Relaxed structures from a DFT study of an ordered monolayer of the phosphonic acid C6H7O3P (R-PO(OH)2 → RPO3H* + H*, R = phenyl, H* on a surface anion) on bare α-Al2O3(0001)

They can include metastable forms, forms that only their symmetry keeps from distorting, and reference structures, such as a clean host or a free molecule. Many lattices were held, and may come from another functional. Learned potentials proposed many of the starting structures, and made any amorphous part.

A free molecule (6 C, 7 H, 3 O and 1 P atoms), relaxed in rev-vdW-DF2:
17
pbc="F F F"
O -0.515 -1.501 -2.297
P 0.331 -0.174 -1.976
O 1.728 -0.116 -2.449
O -0.626 0.954 -2.641
C 0.119 -0.049 -0.201
C -1.155 0.007 0.384
C -1.277 0.113 1.768
C -0.133 0.165 2.57
C 1.135 0.113 1.988
C 1.264 0.005 0.603
H -0.484 -1.753 -3.24
H -0.112 1.744 -2.892
H -2.048 -0.029 -0.244
H -2.267 0.155 2.225
H -0.233 0.249 3.654
H 2.027 0.156 2.615
H 2.247 -0.038 0.131

A free molecule (6 C, 7 H, 3 O and 1 P atoms), relaxed in rev-vdW-DF2:
17
pbc="F F F"
O 0.529 1.49 2.423
P 0.439 -0.069 2.011
O 1.622 -0.795 2.497
O -0.985 -0.566 2.594
C 0.146 -0.1 0.239
C -1.142 -0.063 -0.316
C -1.3 -0.053 -1.702
C -0.18 -0.082 -2.536
C 1.102 -0.126 -1.985
C 1.269 -0.136 -0.601
H -0.237 2.025 2.141
H -0.877 -1.016 3.453
H -2.018 -0.059 0.335
H -2.303 -0.029 -2.133
H -0.309 -0.077 -3.62
H 1.977 -0.158 -2.637
H 2.267 -0.187 -0.162

A slab (16 Al, 12 C, 14 H, 30 O and 2 P atoms), relaxed in rev-vdW-DF2 with the first 10 atoms held:
74
Lattice="2.6948 7.7793 0 -4.4914 1.5559 0 0 0 36" pbc="T T F"
Al -4.49 1.556 1
Al -0.897 4.668 1
O -1.574 0.59 1.137
O -3.192 2.625 1.137
O -0.621 3.009 1.137
O -2.472 5.258 1.137
O 0.401 5.737 1.137
O -1.519 7.677 1.137
Al -3.592 4.149 2.002
Al 0.001 7.261 2.002
Al -1.795 2.073 2.301
Al -2.694 6.741 2.3
O -0.215 1.623 3.293
O -2.194 3.664 3.308
O 0.616 4.043 3.295
O -1.113 6.29 3.293
O 1.4 6.775 3.308
O -0.282 8.71 3.296
Al -4.488 1.561 4.174
Al -0.895 4.672 4.174
Al -3.586 4.141 4.648
Al 0.007 7.253 4.648
O -1.388 0.502 5.497
O -3.404 2.488 5.505
O -0.613 3.207 5.506
O -2.286 5.17 5.497
O 0.19 5.599 5.506
O -1.512 7.874 5.506
Al -1.813 2.099 6.427
Al 1.781 5.21 6.429
Al -0.932 4.598 6.765
Al 2.661 7.71 6.766
O -2.103 3.525 7.598
O 1.489 6.636 7.599
O -2.905 1.037 7.698
O -0.328 1.529 7.729
O 0.687 4.149 7.701
O -1.227 6.195 7.729
H -0.853 1.27 8.545
H -2.908 1.66 8.503
H 0.685 4.773 8.505
H -1.746 5.928 8.547
Al -3.413 4.029 8.784
Al 0.176 7.139 8.783
O -3.307 2.451 9.821
O 0.28 5.563 9.828
O -2.141 4.91 9.854
O 1.444 8.015 9.86
O -0.274 3.114 9.964
O -1.18 7.789 9.957
P -0.736 4.512 10.372
P -1.635 9.192 10.368
C -4.358 1.537 12.154
C -0.775 4.621 12.16
H -1.947 6.438 12.152
H -2.317 2.237 12.279
H 0.778 7.089 12.327
H 0.388 2.828 12.462
C -3.216 1.969 12.839
C -1.434 5.698 12.771
C -0.125 3.662 12.945
C 1.674 7.409 12.865
C -3.233 2.059 14.231
C -1.436 5.811 14.16
C -0.135 3.778 14.336
C 1.667 7.492 14.258
H -1.953 6.649 14.629
H -2.341 2.404 14.756
H 0.761 7.226 14.805
C -4.383 1.708 14.94
H 0.377 3.027 14.94
C -0.789 4.851 14.943
H -4.397 1.782 16.032
H -0.796 4.942 16.033

A slab (16 Al, 12 C, 14 H, 30 O and 2 P atoms), relaxed in rev-vdW-DF2 with the first 10 atoms held:
74
Lattice="2.6948 7.7793 0 -4.4914 1.5559 0 0 0 36" pbc="T T F"
Al -4.49 1.556 1
Al -0.897 4.668 1
O -1.574 0.59 1.137
O -3.192 2.625 1.137
O -0.621 3.009 1.137
O -2.472 5.258 1.137
O 0.401 5.737 1.137
O -1.519 7.677 1.137
Al -3.592 4.149 2.002
Al 0.001 7.261 2.002
Al -1.796 2.077 2.298
Al -2.694 6.74 2.302
O -0.222 1.623 3.298
O -2.193 3.663 3.303
O 0.612 4.041 3.292
O -1.112 6.293 3.302
O 1.398 6.783 3.299
O -0.278 8.713 3.296
Al -4.489 1.555 4.152
Al -0.89 4.668 4.196
Al 0.896 2.597 4.638
Al -0.001 7.25 4.658
O -1.418 0.503 5.538
O -3.41 2.507 5.497
O -0.61 3.227 5.522
O -2.28 5.152 5.469
O 0.241 5.607 5.502
O -1.539 7.914 5.491
Al -1.82 2.148 6.438
Al -2.657 6.7 6.416
Al 2.665 7.78 6.714
Al -0.952 4.668 6.827
O -2.145 3.551 7.613
O -1.248 6.275 7.598
O -2.981 1.066 7.712
O -0.386 1.554 7.712
O 0.662 4.18 7.714
O 1.501 6.658 7.701
H -0.932 1.315 8.515
H -2.983 1.688 8.519
H 0.662 4.777 8.53
H 2.038 6.321 8.487
Al -3.442 4.1 8.799
Al -0.144 7.134 8.773
O -3.486 2.472 9.813
O 0.14 5.624 9.825
O -0.361 3.155 9.93
O -1.494 7.849 9.866
O 1.214 8.075 9.862
O -2.273 4.871 9.995
P -0.837 4.535 10.386
P 2.633 7.721 10.363
C -4.479 1.554 12.145
H -2.434 2.262 12.158
C -0.771 4.62 12.179
H -1.965 6.422 12.26
H 0.415 2.834 12.396
H 0.68 7.078 12.427
C -3.293 1.969 12.767
C -1.422 5.672 12.841
C -0.095 3.645 12.919
C 1.604 7.393 12.916
C -3.22 2.01 14.159
C -1.389 5.745 14.232
C -0.073 3.718 14.314
C 1.686 7.433 14.308
H -2.296 2.342 14.636
H -1.901 6.565 14.738
C -4.323 1.632 14.928
H 0.459 2.953 14.883
H 0.819 7.144 14.903
C -0.718 4.767 14.97
H -4.265 1.67 16.02
H -0.698 4.824 16.063

A slab (16 Al, 12 C, 14 H, 30 O and 2 P atoms), relaxed in rev-vdW-DF2 with the first 10 atoms held:
74
Lattice="2.6948 7.7793 0 -4.4914 1.5559 0 0 0 36" pbc="T T F"
Al -4.49 1.556 1
Al -0.897 4.668 1
O -1.574 0.59 1.137
O -3.192 2.625 1.137
O -0.621 3.009 1.137
O -2.472 5.258 1.137
O 0.401 5.737 1.137
O -1.519 7.677 1.137
Al -3.592 4.149 2.002
Al 0.001 7.261 2.002
Al -1.796 2.076 2.299
Al -2.693 6.742 2.301
O -0.218 1.629 3.302
O -2.192 3.667 3.303
O 0.613 4.039 3.305
O -1.115 6.286 3.299
O 1.396 6.784 3.287
O -0.275 8.718 3.295
Al -0.9 4.665 4.183
Al -1.795 9.333 4.164
Al 0.882 2.603 4.647
Al 0.013 7.257 4.65
O -1.533 7.908 5.446
O -1.359 0.483 5.505
O -3.38 2.543 5.511
O -2.29 5.141 5.508
O 0.248 5.607 5.492
O -0.632 3.227 5.562
Al -1.837 2.043 6.445
Al -2.634 6.742 6.417
Al -4.438 1.556 6.752
Al -0.911 4.736 6.776
O -2.938 1.071 7.597
O -1.248 6.3 7.585
O -0.383 1.593 7.74
O -2.104 3.591 7.742
O 0.639 4.212 7.733
O 1.512 6.685 7.684
H -0.961 1.246 8.509
H -1.562 3.275 8.537
H 0.656 4.846 8.517
H 2.023 6.386 8.507
Al -0.149 7.341 8.676
Al 0.896 2.608 8.888
O -0.575 3.328 9.838
O 0.059 5.778 9.832
O -1.491 7.981 9.832
O 1.215 8.189 9.809
O -3.551 2.684 9.994
O -2.4 5.063 9.975
P -0.079 0.049 10.37
P -0.956 4.743 10.373
H 0.247 2.853 12.249
C -0.914 4.674 12.163
C 2.573 7.756 12.16
H 0.533 7.054 12.251
H -2.58 2.243 12.369
H -2.106 6.468 12.379
C -0.28 3.616 12.826
C 1.422 7.322 12.827
C -3.476 1.901 12.893
C -1.594 5.655 12.9
C -0.333 3.539 14.219
C 1.409 7.256 14.22
C -3.495 1.831 14.286
C -1.638 5.575 14.29
H 0.158 2.708 14.727
H 0.503 6.927 14.732
H -2.604 2.117 14.848
H -2.18 6.336 14.853
C 2.541 7.621 14.949
C -1.011 4.515 14.95
H -1.058 4.448 16.042
H 2.526 7.572 16.043

A slab (24 Al, 12 C, 14 H, 42 O and 2 P atoms), relaxed in rev-vdW-DF2 with the first 15 atoms held:
94
Lattice="1.7966 12.4468 0 -4.4914 1.5559 0 0 0 36" pbc="T T F"
Al -4.49 1.556 1
Al -0.897 4.668 1
Al -1.796 9.335 1
O -1.574 0.59 1.137
O -3.192 2.625 1.137
O -0.621 3.009 1.137
O -2.472 5.258 1.137
O 0.401 5.737 1.137
O -1.519 7.677 1.137
O 1.121 8.369 1.137
O -0.498 10.404 1.137
O -2.417 12.344 1.137
Al -3.592 4.149 2.002
Al 0.001 7.261 2.002
Al -0.897 11.929 2.002
Al -1.792 2.081 2.301
Al -2.694 6.743 2.301
Al 0.897 9.848 2.301
O -0.221 1.616 3.3
O -2.195 3.662 3.306
O -3.877 5.596 3.288
O -1.113 6.288 3.29
O -3.092 8.334 3.28
O -0.282 8.721 3.288
O -2.01 10.969 3.306
O 0.503 11.456 3.307
O -1.18 13.38 3.327
Al -0.011 0.012 4.173
Al -0.886 4.68 4.205
Al -1.799 9.312 4.179
Al -3.564 4.182 4.632
Al -0.007 7.235 4.642
Al -0.913 11.93 4.639
O -3.165 9.816 5.442
O -3.396 2.498 5.521
O -0.603 3.207 5.477
O -2.269 5.156 5.501
O 0.232 5.617 5.493
O -1.509 7.907 5.494
O -0.676 10.332 5.507
O -2.462 12.567 5.557
O 0.398 12.93 5.562
Al -1.773 2.141 6.375
Al 0.859 9.751 6.364
Al -2.695 6.776 6.563
Al -4.474 1.558 6.774
Al -0.896 4.698 6.821
Al -1.777 9.347 6.801
O -2.067 3.498 7.607
O -0.228 8.962 7.63
O -2.175 11.005 7.589
H -1.33 12.387 7.559
O -3.872 5.789 7.668
O -1.284 6.228 7.677
O -2.957 8.308 7.657
O -1.135 13.39 7.721
O -0.382 1.541 7.757
O 0.641 11.594 8.024
Al -3.508 4.226 8.278
Al -0.028 7.3 8.256
H -2.34 10.826 8.57
H 1 10.945 8.664
Al -1.509 0.772 8.999
O -3.533 3.946 10.045
O -0.064 7.529 10.034
O -0.3 0.183 10.242
O -2.449 10.549 10.176
O -2.277 1.754 10.267
P -3.544 2.524 10.67
H -1.088 10.029 10.701
P 0.716 8.596 10.833
O -0.133 9.895 11.066
H -3.266 7.427 11.635
C -3.52 2.721 12.445
H -1.648 3.819 12.421
C 1.064 7.876 12.441
C -3.179 8.053 12.528
H 0.911 12.552 12.754
C -2.456 3.418 13.04
C -0.061 0.641 13.232
H 0.974 9.751 13.515
C 1.175 8.679 13.584
H -2.624 6.413 13.812
C -2.819 7.486 13.751
C -2.434 3.594 14.422
C -0.03 0.823 14.617
C -2.955 9.662 14.804
H -1.603 4.132 14.886
C -2.704 8.29 14.888
H -0.843 0.429 15.232
C -3.468 3.077 15.209
H -2.87 10.291 15.694
H -2.414 7.844 15.843
H -3.451 3.223 16.292

A slab (24 Al, 12 C, 14 H, 42 O and 2 P atoms), relaxed in rev-vdW-DF2 with the first 15 atoms held:
94
Lattice="1.7966 12.4468 0 -4.4914 1.5559 0 0 0 36" pbc="T T F"
Al -4.49 1.556 1
Al -0.897 4.668 1
Al -1.796 9.335 1
O -1.574 0.59 1.137
O -3.192 2.625 1.137
O -0.621 3.009 1.137
O -2.472 5.258 1.137
O 0.401 5.737 1.137
O -1.519 7.677 1.137
O 1.121 8.369 1.137
O -0.498 10.404 1.137
O -2.417 12.344 1.137
Al -3.592 4.149 2.002
Al 0.001 7.261 2.002
Al -0.897 11.929 2.002
Al -1.797 2.075 2.3
Al -2.695 6.742 2.296
Al 0.901 9.855 2.306
O -0.224 1.62 3.3
O -2.197 3.665 3.277
O -3.884 5.597 3.281
O -1.116 6.3 3.288
O -3.087 8.348 3.299
O -0.271 8.725 3.312
O -2.006 10.957 3.315
O 0.499 11.44 3.312
O -1.183 13.372 3.305
Al -0.907 4.668 4.149
Al -1.79 9.341 4.2
Al 1.796 12.442 4.19
Al -3.614 4.142 4.634
Al 0.02 7.264 4.634
Al -0.901 11.941 4.662
O -1.367 0.474 5.513
O -3.358 2.516 5.474
O -0.643 3.238 5.509
O -2.307 5.143 5.453
O 0.234 5.612 5.452
O -1.5 7.921 5.477
O -3.158 9.833 5.538
O -2.437 12.539 5.534
O -0.694 10.316 5.587
Al -2.672 6.759 6.381
Al 0.882 9.843 6.419
Al -1.787 2.052 6.486
Al -0.949 4.674 6.709
Al -4.454 1.667 6.785
Al -1.733 9.277 6.853
O -1.311 6.22 7.49
O -2.956 1.126 7.589
O -0.372 1.64 7.662
O -2.132 3.59 7.719
O -3.862 5.774 7.664
O -2.94 8.223 7.666
O 0.622 11.365 7.737
O -0.181 8.831 7.759
O -2.058 10.891 7.879
Al -0.05 7.109 8.264
H -3.607 6.365 8.415
H -1.591 3.307 8.522
H 1.157 11.071 8.539
H -2.696 10.659 8.589
Al -0.839 12.261 8.659
Al -3.75 4.108 8.811
O -0.581 3.554 9.801
O -0.152 6.159 9.838
O -2.294 12.563 9.815
O -2.516 5.109 9.901
O -3.704 2.677 10.043
O 0.241 12.499 10.091
P -1.048 4.953 10.305
P 1.74 12.367 10.455
C -0.898 4.935 12.093
H -3.479 7.5 12.133
H -1.761 11.794 12.215
C -2.663 13.756 12.235
H -2.782 3.905 12.345
H -0.852 1.711 12.556
C 0.231 5.468 12.73
C -1.9 4.311 12.849
C -2.147 12.603 12.838
C -0.446 0.81 13.027
C 0.356 5.375 14.117
C -1.771 4.221 14.235
C -2.111 12.505 14.231
C -0.41 0.704 14.416
H -3.249 7.336 14.609
H -1.697 11.61 14.7
H -2.56 3.741 14.818
C -0.644 4.752 14.869
H -0.792 1.526 15.027
C -2.591 13.554 15.018
H -0.543 4.681 15.955
H -2.565 13.473 16.108

A slab (24 Al, 12 C, 14 H, 42 O and 2 P atoms), relaxed in rev-vdW-DF2 with the first 15 atoms held:
94
Lattice="1.7966 12.4468 0 -4.4914 1.5559 0 0 0 36" pbc="T T F"
Al -4.49 1.556 1
Al -0.897 4.668 1
Al -1.796 9.335 1
O -1.574 0.59 1.137
O -3.192 2.625 1.137
O -0.621 3.009 1.137
O -2.472 5.258 1.137
O 0.401 5.737 1.137
O -1.519 7.677 1.137
O 1.121 8.369 1.137
O -0.498 10.404 1.137
O -2.417 12.344 1.137
Al -3.592 4.149 2.002
Al 0.001 7.261 2.002
Al -0.897 11.929 2.002
Al -1.794 2.084 2.296
Al -2.693 6.737 2.309
Al 0.896 9.852 2.297
O -0.221 1.624 3.279
O -2.187 3.673 3.297
O -3.863 5.605 3.296
O -1.105 6.29 3.314
O -3.096 8.338 3.298
O -0.278 8.718 3.308
O -2.022 10.959 3.307
O 0.497 11.44 3.295
O -1.195 13.37 3.292
Al -0.014 0.018 4.148
Al -0.874 4.665 4.225
Al -1.804 9.32 4.165
Al -3.558 4.16 4.636
Al -0.925 11.942 4.626
Al -0.009 7.237 4.671
O -3.359 2.48 5.449
O -0.588 3.24 5.464
O -2.256 5.149 5.52
O 0.247 5.622 5.547
O -1.544 7.896 5.504
O -3.178 9.824 5.526
O -0.71 10.333 5.512
O 0.392 12.919 5.467
O -2.444 12.55 5.557
Al -1.737 2.126 6.374
Al 0.837 9.849 6.414
Al -2.682 6.669 6.511
Al -0.028 0.031 6.713
Al -1.779 9.339 6.736
Al -0.866 4.696 6.909
O -0.395 1.554 7.521
O -2.065 3.531 7.634
O -0.258 8.931 7.597
O -2.95 1.093 7.692
O -1.228 6.284 7.722
O -3 8.255 7.717
O -3.836 5.733 7.76
O -2.2 10.961 7.759
O 0.572 11.396 7.758
Al -3.624 4.053 8.271
H -2.687 1.779 8.36
H -2.527 7.88 8.52
H -2.783 10.632 8.5
H 1.144 11.15 8.55
Al -0.141 7.451 8.555
Al -0.919 12.014 8.905
O -1.437 7.945 9.838
O -2.32 12.926 9.842
O -3.69 3.094 9.869
O 1.139 7.99 9.877
O -0.991 10.507 10.024
O 0.259 12.952 9.981
P -0.059 0.333 10.358
P -1.899 9.324 10.394
C -4.413 1.859 12.145
H 0.627 6.686 12.25
C -1.931 9.214 12.181
H -1.749 12.328 12.22
H -0.789 2.277 12.373
H -0.015 10.193 12.414
C -3.01 8.599 12.831
C -2.106 13.18 12.804
C -0.373 1.406 12.887
C -0.851 9.708 12.926
C -3.001 8.471 14.219
C -2.047 13.159 14.199
C -0.31 1.379 14.279
C -0.849 9.581 14.315
H 0.643 6.447 14.725
H -1.64 12.28 14.705
C -4.291 1.81 14.935
H -0.673 2.234 14.854
H -0.002 9.964 14.888
C -1.922 8.96 14.961
H -4.244 1.792 16.027
H -1.919 8.86 16.049

A slab (24 Al, 12 C, 14 H, 42 O and 2 P atoms), relaxed in rev-vdW-DF2 with the first 15 atoms held:
94
Lattice="1.7966 12.4468 0 -4.4914 1.5559 0 0 0 36" pbc="T T F"
Al -4.49 1.556 1
Al -0.897 4.668 1
Al -1.796 9.335 1
O -1.574 0.59 1.137
O -3.192 2.625 1.137
O -0.621 3.009 1.137
O -2.472 5.258 1.137
O 0.401 5.737 1.137
O -1.519 7.677 1.137
O 1.121 8.369 1.137
O -0.498 10.404 1.137
O -2.417 12.344 1.137
Al -3.592 4.149 2.002
Al 0.001 7.261 2.002
Al -0.897 11.929 2.002
Al -1.797 2.08 2.296
Al -2.693 6.738 2.315
Al 0.899 9.852 2.296
O -0.219 1.635 3.284
O -2.185 3.675 3.3
O -3.871 5.603 3.305
O -1.107 6.289 3.318
O -3.092 8.337 3.322
O -0.273 8.717 3.321
O -2.016 10.944 3.289
O 0.493 11.438 3.282
O -1.194 13.379 3.27
Al -0.012 0.014 4.15
Al -0.888 4.66 4.208
Al -1.796 9.334 4.208
Al -3.585 4.143 4.646
Al -0.91 11.947 4.602
Al 0.011 7.246 4.662
O -3.355 2.486 5.446
O -2.441 12.513 5.448
O 0.411 12.907 5.438
O -0.603 3.233 5.539
O -2.294 5.157 5.525
O -1.502 7.913 5.515
O -0.76 10.333 5.526
O 0.241 5.605 5.55
O -3.167 9.845 5.56
Al 0.794 9.894 6.322
Al -1.791 2.046 6.47
Al -2.633 6.771 6.472
Al -2.653 13.938 6.707
Al -0.945 4.641 6.824
Al -1.774 9.342 6.898
O -0.421 1.443 7.548
O -2.955 1.091 7.595
O -0.167 8.894 7.645
O 0.752 11.238 7.609
O -2.051 3.527 7.701
O -1.276 6.194 7.665
O -2.936 8.216 7.695
O -3.875 5.662 7.856
Al -0.014 7.258 8.238
O -1.89 10.877 8.153
Al -3.64 3.865 8.302
Al -0.527 12.135 8.367
H -2.771 11.173 8.482
H -3.673 6.159 8.708
O -4.081 3.459 10.006
O -0.067 7.165 10.049
O 0.129 12.699 9.966
O -3.411 6.441 10.386
P -0.775 1.239 10.735
H -2.17 5.717 10.778
P 0.079 5.895 10.903
O -1.327 5.144 10.985
H -1.496 3.328 11.083
H -2.877 12.422 11.071
O -1.644 2.387 11.376
C -2.58 12.938 11.987
C -0.124 0.31 12.12
H -0.281 8.419 12.316
C 0.496 6.417 12.569
H -1.761 11.165 12.904
C 0.188 7.713 13.007
C -1.957 12.234 13.018
H -3.12 6.061 13.101
C -4.249 2.525 13.301
H 0.043 2.039 13.407
C -3.381 7.066 13.447
C -1.587 12.896 14.191
C -3.641 1.816 14.335
C 0.487 8.094 14.315
H 0.251 9.107 14.65
C -3.08 7.455 14.752
H -1.092 12.346 14.995
C -3.394 8.746 15.187
H -3.357 2.333 15.255
H -2.583 6.753 15.426
H -3.152 9.05 16.208

A slab (16 Al, 6 C, 7 H, 27 O and 1 P atoms), relaxed in rev-vdW-DF2 with the first 10 atoms held:
57
Lattice="2.6948 7.7793 0 -4.4914 1.5559 0 0 0 36" pbc="T T F"
Al -4.49 1.556 1
Al -0.897 4.668 1
O -1.574 0.59 1.137
O -3.192 2.625 1.137
O -0.621 3.009 1.137
O -2.472 5.258 1.137
O 0.401 5.737 1.137
O -1.519 7.677 1.137
Al -3.592 4.149 2.002
Al 0.001 7.261 2.002
Al -1.796 2.076 2.299
Al -2.692 6.742 2.302
O -0.217 1.621 3.293
O -2.192 3.665 3.292
O 0.616 4.05 3.294
O -1.11 6.295 3.303
O 1.4 6.782 3.301
O -0.282 8.713 3.313
Al -0.01 0.004 4.184
Al -0.895 4.666 4.189
Al -3.587 4.146 4.62
Al 0.006 7.274 4.654
O -1.362 0.479 5.529
O -3.374 2.514 5.494
O -0.601 3.223 5.491
O -2.27 5.144 5.462
O 0.226 5.648 5.524
O -1.543 7.887 5.527
Al -1.789 2.114 6.43
Al -2.712 6.675 6.397
Al -4.401 1.537 6.782
Al -0.872 4.686 6.827
O -2.036 3.584 7.622
O -1.336 6.279 7.643
H -0.59 6.921 7.624
O -2.887 1.098 7.658
O -0.383 1.546 7.732
O 0.667 4.257 7.66
O 1.531 6.854 7.896
Al -3.53 4.203 8.277
H 1.962 6.264 8.554
Al -1.622 0.763 8.886
O -3.587 3.86 10.032
O 2.293 7.881 10.115
O -2.376 1.631 10.287
P -3.654 2.419 10.619
C -3.74 2.585 12.398
H -1.879 3.688 12.524
H 1.575 7.747 12.565
C -0.323 0.48 13.109
C -2.72 3.265 13.08
C -0.374 0.609 14.498
C -2.779 3.393 14.466
H -1.981 3.917 14.996
H 1.477 7.968 15.05
C -3.85 2.841 15.175
H -3.893 2.943 16.262

A slab (16 Al, 6 C, 7 H, 27 O and 1 P atoms), relaxed in rev-vdW-DF2 with the first 10 atoms held:
57
Lattice="2.6948 7.7793 0 -4.4914 1.5559 0 0 0 36" pbc="T T F"
Al -4.49 1.556 1
Al -0.897 4.668 1
O -1.574 0.59 1.137
O -3.192 2.625 1.137
O -0.621 3.009 1.137
O -2.472 5.258 1.137
O 0.401 5.737 1.137
O -1.519 7.677 1.137
Al -3.592 4.149 2.002
Al 0.001 7.261 2.002
Al -1.796 2.076 2.299
Al -2.692 6.742 2.302
O -0.217 1.621 3.294
O -2.192 3.665 3.291
O 0.616 4.05 3.294
O -1.11 6.295 3.303
O 1.401 6.782 3.301
O -0.281 8.713 3.313
Al -0.009 0.005 4.184
Al -0.896 4.667 4.189
Al -3.587 4.146 4.62
Al 0.008 7.275 4.654
O -1.362 0.48 5.53
O -3.374 2.514 5.493
O -0.6 3.224 5.491
O -2.27 5.144 5.462
O 0.226 5.649 5.523
O -1.543 7.888 5.527
Al -1.789 2.114 6.43
Al -2.712 6.676 6.396
Al -4.4 1.537 6.782
Al -0.872 4.686 6.826
O -2.035 3.584 7.621
O -1.336 6.279 7.643
H -0.59 6.92 7.623
O -2.886 1.098 7.657
O -0.382 1.546 7.731
O 0.667 4.258 7.659
O 1.532 6.855 7.898
Al -3.529 4.204 8.275
H 1.963 6.263 8.553
Al -1.62 0.763 8.887
O -3.589 3.864 10.031
O 2.295 7.885 10.119
O -2.375 1.636 10.285
P -3.652 2.424 10.619
C -3.728 2.598 12.398
H -1.844 3.666 12.501
H 1.567 7.799 12.589
C -0.319 0.525 13.121
C -2.691 3.268 13.066
C -0.36 0.673 14.508
C -2.741 3.418 14.45
H -1.931 3.934 14.969
H 1.485 8.059 15.069
C -3.821 2.897 15.171
H -3.859 3.017 16.257
